Relaxed structures: Pnma SrGd2O4(001) on I4/mmm Sr2TiO4(110)

2 cells of SrGd2O4(001) on 2 of Sr2TiO4(110), with [010] along [1-1-1]; the film is strained by +4.7% and −4.9% in the plane and +0.8% along its normal. The learned potential PET-MAD placed the film on the substrate, for up to three pairs of terminations. DFT then relaxed up to 6 Å on each side of the interface, with the rest of the substrate held and the rest of the film rigid, and the same atoms of each slab alone.

The interface (32 Gd, 120 O, 44 Sr and 14 Ti atoms), relaxed in r2SCAN+rVV10:
210
Lattice="2.7445 6.2893 0 -8.2335 6.2893 0 0 0 56" pbc="T T F"
O -4.446 6.289 6.805
O 1.043 6.289 6.805
O 0.152 1.892 7.864
Sr -5.554 4.387 7.939
O -2.594 4.396 7.864
Sr -0.065 4.387 7.939
Ti -3.015 6.289 7.861
Ti 2.474 6.289 7.861
Sr -5.555 8.192 7.938
O -2.592 8.182 7.864
Sr -0.066 8.192 7.938
O -5.338 10.685 7.864
O -6.686 6.289 9.156
O -1.197 6.289 9.156
O -3.971 6.289 9.411
O 1.518 6.289 9.411
O -5.461 4.288 10.619
O 0.028 4.288 10.619
Ti -5.527 6.29 10.607
Ti -0.038 6.29 10.607
O -5.457 8.29 10.617
O 0.032 8.29 10.617
Sr 0.007 1.816 10.661
Sr -2.735 4.473 10.661
Sr -2.738 8.106 10.661
Sr -5.479 10.762 10.661
O -6.875 6.29 11.969
O -1.386 6.29 11.969
O -4.132 6.289 12.056
O 1.357 6.289 12.056
Ti 0 0 13.379
O 0 1.99 13.379
O -2.744 4.3 13.379
Sr -5.489 4.458 13.379
Sr 0 4.458 13.379
Ti -2.744 6.289 13.379
Sr -5.489 8.12 13.379
Sr 0 8.12 13.379
O -2.744 8.279 13.379
O -5.489 10.589 13.379
O -6.861 6.289 14.751
O -4.117 6.289 14.751
O -1.372 6.289 14.751
O 1.372 6.289 14.751
Sr 0 1.831 16.123
O -5.489 4.3 16.123
O 0 4.3 16.123
Sr -2.744 4.458 16.123
Ti -5.489 6.289 16.123
Ti 0 6.289 16.123
Sr -2.744 8.12 16.123
O -5.489 8.279 16.123
O 0 8.279 16.123
Sr -5.489 10.748 16.123
O -6.861 6.289 17.496
O -4.117 6.289 17.496
O -1.372 6.289 17.496
O 1.372 6.289 17.496
Ti 0 0 18.868
O 0 1.99 18.868
O -2.744 4.3 18.868
Sr -5.489 4.458 18.868
Sr 0 4.458 18.868
Ti -2.744 6.289 18.868
Sr -5.489 8.12 18.868
Sr 0 8.12 18.868
O -2.744 8.279 18.868
O -5.489 10.589 18.868
O -4.123 6.29 20.206
O 1.344 6.285 20.206
O -6.848 6.268 20.262
O -1.395 6.301 20.259
Sr -2.743 4.505 21.534
Sr -2.662 8.109 21.475
O -5.474 8.312 21.524
Sr -0.088 1.797 21.603
O -0.108 4.283 21.629
Ti -5.496 6.404 21.614
Sr -5.457 10.784 21.579
O -5.362 4.289 21.706
Ti -0.009 6.236 21.719
O -0.018 8.305 21.672
O 1.438 6.194 22.855
O -3.954 6.456 22.918
O -6.718 6.346 23.021
O -1.327 6.314 23.154
Sr -5.477 4.504 24.148
O -5.174 10.598 24.078
O -0.078 1.874 24.21
Sr -5.851 8.276 24.265
Sr 0.158 8.11 24.388
Sr -0.168 4.365 24.459
Ti 2.671 6.168 24.488
Ti -2.957 6.373 24.509
O -2.714 4.544 24.874
O -2.199 7.898 25.308
O 1.107 6.085 25.41
O -4.565 6.516 25.437
O -7.439 6.181 26.182
O -6.463 9.314 26.389
O -1.912 2.273 26.897
O -0.566 5.271 27.192
Sr -4.182 8.517 27.174
Gd 1.672 4.976 27.424
Sr -5.555 5.492 27.433
Gd 0.254 1.848 27.476
Gd -2.47 4.311 27.504
Gd -0.996 7.411 27.575
O -1.869 9.565 27.876
O -3.165 6.473 27.99
O -6.074 7.352 28.727
O -4.669 10.483 28.687
O 0.489 3.456 29.105
O 1.858 6.663 29.051
O -2.532 4.249 29.772
O -1.089 7.435 29.808
Gd -5.88 9.078 30.22
Gd -1.906 9.534 30.218
Gd -7.293 5.946 30.257
Gd -3.254 6.389 30.253
Sr -0.048 5.351 30.624
Sr -1.439 2.239 30.677
O -5.199 5.334 30.994
O -3.811 8.474 31.045
O -7.141 7.749 31.523
O -5.807 10.899 31.503
O -3.754 3.022 32.291
O -2.382 6.166 32.291
O -0.425 3.757 32.746
O 0.947 6.902 32.746
Sr -4.875 6.988 33.081
Sr -3.503 10.132 33.081
Gd 0.157 1.676 33.55
Gd -2.48 4.351 33.566
Gd 1.529 4.821 33.55
Gd -1.108 7.495 33.566
O -7.333 5.907 33.97
O -5.961 9.052 33.97
O -4.392 5.048 34.665
O -3.02 8.192 34.665
O -2.696 2.635 35.151
O -1.324 5.779 35.151
O 0.242 1.772 35.845
O 1.614 4.916 35.845
Gd -3.237 6.472 36.249
Gd -1.865 9.617 36.249
Gd -7.248 6.001 36.266
Gd -5.876 9.145 36.266
Sr -0.839 3.841 36.735
Sr 0.533 6.985 36.735
O -5.293 7.066 37.07
O -3.921 10.21 37.07
O -3.335 4.658 37.525
O -1.963 7.803 37.525
O -8.141 6.231 38.326
O -6.769 9.376 38.326
O -1.862 2.35 38.785
O -0.49 5.495 38.785
Sr -5.642 5.412 39.117
Sr -4.27 8.557 39.117
Gd 0.194 1.754 39.603
Gd -2.443 4.43 39.586
Gd 1.566 4.898 39.603
Gd -1.071 7.574 39.586
O -3.188 6.489 40.006
O -1.816 9.634 40.006
O -6.128 7.349 40.7
O -4.755 10.494 40.7
O 0.412 3.473 41.186
O 1.784 6.618 41.186
O -2.528 4.336 41.881
O -1.156 7.481 41.881
Gd -7.283 5.923 42.285
Gd -3.272 6.396 42.301
Gd -5.91 9.067 42.285
Gd -1.9 9.541 42.301
Sr -1.446 2.266 42.771
Sr -0.074 5.411 42.771
O -5.226 5.331 43.106
O -3.854 8.475 43.106
O -7.188 7.739 43.559
O -5.816 10.884 43.559
O -3.754 3.022 44.363
O -2.382 6.166 44.363
O -0.374 3.753 44.807
O 0.998 6.898 44.807
Sr -4.789 6.981 45.198
Sr -3.417 10.126 45.198
Gd 0.151 1.712 45.603
Gd -2.472 4.348 45.592
Gd 1.524 4.857 45.603
Gd -1.1 7.493 45.592
O -7.348 5.89 46.018
O -5.976 9.035 46.018
O -4.335 5.024 46.649
O -2.962 8.168 46.649
O -2.518 2.561 47.042
O -1.146 5.706 47.042
O 0.273 1.732 48.047
O 1.645 4.877 48.047
Gd -7.034 5.923 48.151
Gd -5.662 9.067 48.151
Gd -3.11 6.466 48.353
Gd -1.738 9.611 48.353
Sr -0.836 3.86 48.553
Sr 0.536 7.004 48.553
O -5.246 7.029 48.67
O -3.874 10.174 48.67
O -2.944 4.522 49.284
O -1.571 7.667 49.284

The strained slab of Pnma SrGd2O4(001) alone (32 Gd, 64 O and 16 Sr atoms), relaxed in r2SCAN+rVV10:
112
Lattice="2.7445 6.2893 0 -8.2335 6.2893 0 0 0 35.84" pbc="T T F"
O -7.67 6.083 6.489
O -6.297 9.227 6.489
O -1.77 2.306 7
O -0.398 5.45 7
Sr -5.577 5.444 7.241
Sr -4.204 8.589 7.241
Gd 0.355 1.757 7.42
Gd 1.727 4.901 7.42
Gd -2.169 4.345 7.628
Gd -0.797 7.489 7.628
O -3.122 6.452 7.742
O -1.75 9.596 7.742
O -5.886 7.284 8.76
O -4.514 10.429 8.76
O 0.461 3.473 9.138
O 1.833 6.618 9.138
O -2.487 4.314 9.79
O -1.115 7.458 9.79
Gd -7.248 5.943 10.226
Gd -3.278 6.436 10.192
Gd -5.876 9.088 10.226
Gd -1.906 9.581 10.192
Sr -1.37 2.269 10.659
Sr 0.003 5.413 10.659
O -5.153 5.341 11.028
O -3.781 8.486 11.028
O -7.114 7.749 11.507
O -5.742 10.893 11.507
O -3.745 3.034 12.262
O -2.373 6.178 12.262
O -0.416 3.769 12.717
O 0.956 6.914 12.717
Sr -4.866 7 13.052
Sr -3.493 10.144 13.052
Gd 0.166 1.688 13.521
Gd -2.471 4.363 13.536
Gd 1.538 4.833 13.521
Gd -1.099 7.508 13.536
O -7.324 5.919 13.94
O -5.951 9.064 13.94
O -4.383 5.06 14.635
O -3.011 8.204 14.635
O -2.687 2.647 15.122
O -1.315 5.791 15.122
O 0.251 1.784 15.816
O 1.623 4.928 15.816
Gd -7.239 6.013 16.236
Gd -3.228 6.484 16.219
Gd -5.866 9.157 16.236
Gd -1.856 9.629 16.219
Sr -0.83 3.853 16.706
Sr 0.542 6.997 16.706
O -5.284 7.078 17.04
O -3.911 10.222 17.04
O -3.326 4.67 17.495
O -1.954 7.815 17.495
O -8.132 6.243 18.296
O -6.76 9.388 18.296
O -1.853 2.362 18.756
O -0.481 5.507 18.756
Sr -5.633 5.424 19.087
Sr -4.26 8.569 19.087
Gd 0.203 1.766 19.573
Gd -2.434 4.442 19.557
Gd 1.575 4.91 19.573
Gd -1.062 7.586 19.557
O -3.179 6.501 19.977
O -1.807 9.646 19.977
O -6.118 7.361 20.671
O -4.746 10.506 20.671
O 0.421 3.485 21.157
O 1.793 6.63 21.157
O -2.519 4.348 21.852
O -1.147 7.493 21.852
Gd -7.273 5.935 22.255
Gd -3.263 6.408 22.272
Gd -5.901 9.079 22.255
Gd -1.89 9.553 22.272
Sr -1.437 2.278 22.741
Sr -0.065 5.423 22.741
O -5.217 5.343 23.077
O -3.845 8.487 23.077
O -7.179 7.751 23.529
O -5.807 10.896 23.529
O -3.745 3.034 24.334
O -2.373 6.178 24.334
O -0.365 3.765 24.777
O 1.007 6.91 24.777
Sr -4.78 6.993 25.168
Sr -3.408 10.137 25.168
Gd 0.161 1.724 25.574
Gd -2.463 4.36 25.562
Gd 1.533 4.869 25.574
Gd -1.091 7.505 25.562
O -7.339 5.902 25.988
O -5.967 9.047 25.988
O -4.325 5.036 26.619
O -2.953 8.181 26.619
O -2.509 2.573 27.013
O -1.136 5.718 27.013
O 0.282 1.744 28.018
O 1.655 4.889 28.018
Gd -7.025 5.935 28.122
Gd -5.653 9.079 28.122
Gd -3.101 6.478 28.324
Gd -1.729 9.623 28.324
Sr -0.827 3.872 28.524
Sr 0.545 7.016 28.524
O -5.237 7.041 28.641
O -3.864 10.186 28.641
O -2.934 4.534 29.255
O -1.562 7.679 29.255
